Relaxed structures: P4/nmm SnO(001) on Cmcm Ta3N5(110)

4 cells of SnO(001) on 1 of Ta3N5(110), with [110] along [1-10]; the film is strained by +1.9% and −4.4% in the plane and +1.1% along its normal. The learned potential PET-MAD placed the film on the substrate, for up to three pairs of terminations. DFT then relaxed up to 6 Å on each side of the interface, with the rest of the substrate held and the rest of the film rigid, and the same atoms of each slab alone.

The strained slab of P4/nmm SnO(001) alone (40 O and 40 Sn atoms), relaxed in r2SCAN+rVV10:
80
Lattice="5.4743 0 0 0 10.272 0 0 0 35.84" pbc="T T F"
Sn 0.596 0.008 7.04
Sn 3.334 2.576 7.04
Sn 0.596 5.144 7.04
Sn 3.334 7.712 7.04
O 1.965 1.292 8.213
O 4.701 1.291 8.213
O 1.964 3.859 8.213
O 4.702 3.86 8.213
O 1.965 6.428 8.213
O 4.701 6.427 8.213
O 1.964 8.995 8.213
O 4.702 8.996 8.213
Sn 3.333 0.007 9.38
Sn 0.596 2.575 9.38
Sn 3.333 5.143 9.38
Sn 0.596 7.711 9.38
Sn 0.593 0.003 11.931
Sn 3.33 2.571 11.931
Sn 0.593 5.139 11.931
Sn 3.33 7.707 11.931
O 1.96 1.287 13.097
O 4.699 1.287 13.098
O 1.962 3.855 13.098
O 4.697 3.855 13.097
O 1.96 6.423 13.097
O 4.699 6.423 13.098
O 1.962 8.991 13.098
O 4.697 8.991 13.097
Sn 3.33 0.004 14.264
Sn 0.593 2.572 14.264
Sn 3.33 5.14 14.264
Sn 0.593 7.708 14.264
Sn 0.593 0.003 16.753
Sn 3.33 2.571 16.753
Sn 0.593 5.139 16.753
Sn 3.33 7.707 16.753
O 1.96 1.287 17.919
O 4.699 1.287 17.92
O 1.962 3.855 17.92
O 4.697 3.855 17.919
O 1.96 6.423 17.919
O 4.699 6.423 17.92
O 1.962 8.991 17.92
O 4.697 8.991 17.919
Sn 3.33 0.004 19.087
Sn 0.593 2.572 19.087
Sn 3.33 5.14 19.087
Sn 0.593 7.708 19.087
Sn 0.593 0.003 21.575
Sn 3.33 2.571 21.575
Sn 0.593 5.139 21.575
Sn 3.33 7.707 21.575
O 1.96 1.287 22.742
O 4.699 1.287 22.743
O 1.962 3.855 22.743
O 4.697 3.855 22.742
O 1.96 6.423 22.742
O 4.699 6.423 22.743
O 1.962 8.991 22.743
O 4.697 8.991 22.742
Sn 3.33 0.004 23.909
Sn 0.593 2.572 23.909
Sn 3.33 5.14 23.909
Sn 0.593 7.708 23.909
Sn 0.597 0.011 26.493
Sn 3.335 2.579 26.493
Sn 0.597 5.147 26.493
Sn 3.335 7.715 26.493
O 1.964 1.295 27.66
O 4.702 1.295 27.66
O 1.965 3.863 27.66
O 4.702 3.863 27.66
O 1.964 6.431 27.66
O 4.702 6.431 27.66
O 1.965 8.999 27.66
O 4.702 8.999 27.66
Sn 3.335 0.011 28.838
Sn 0.598 2.579 28.838
Sn 3.335 5.147 28.838
Sn 0.598 7.715 28.838
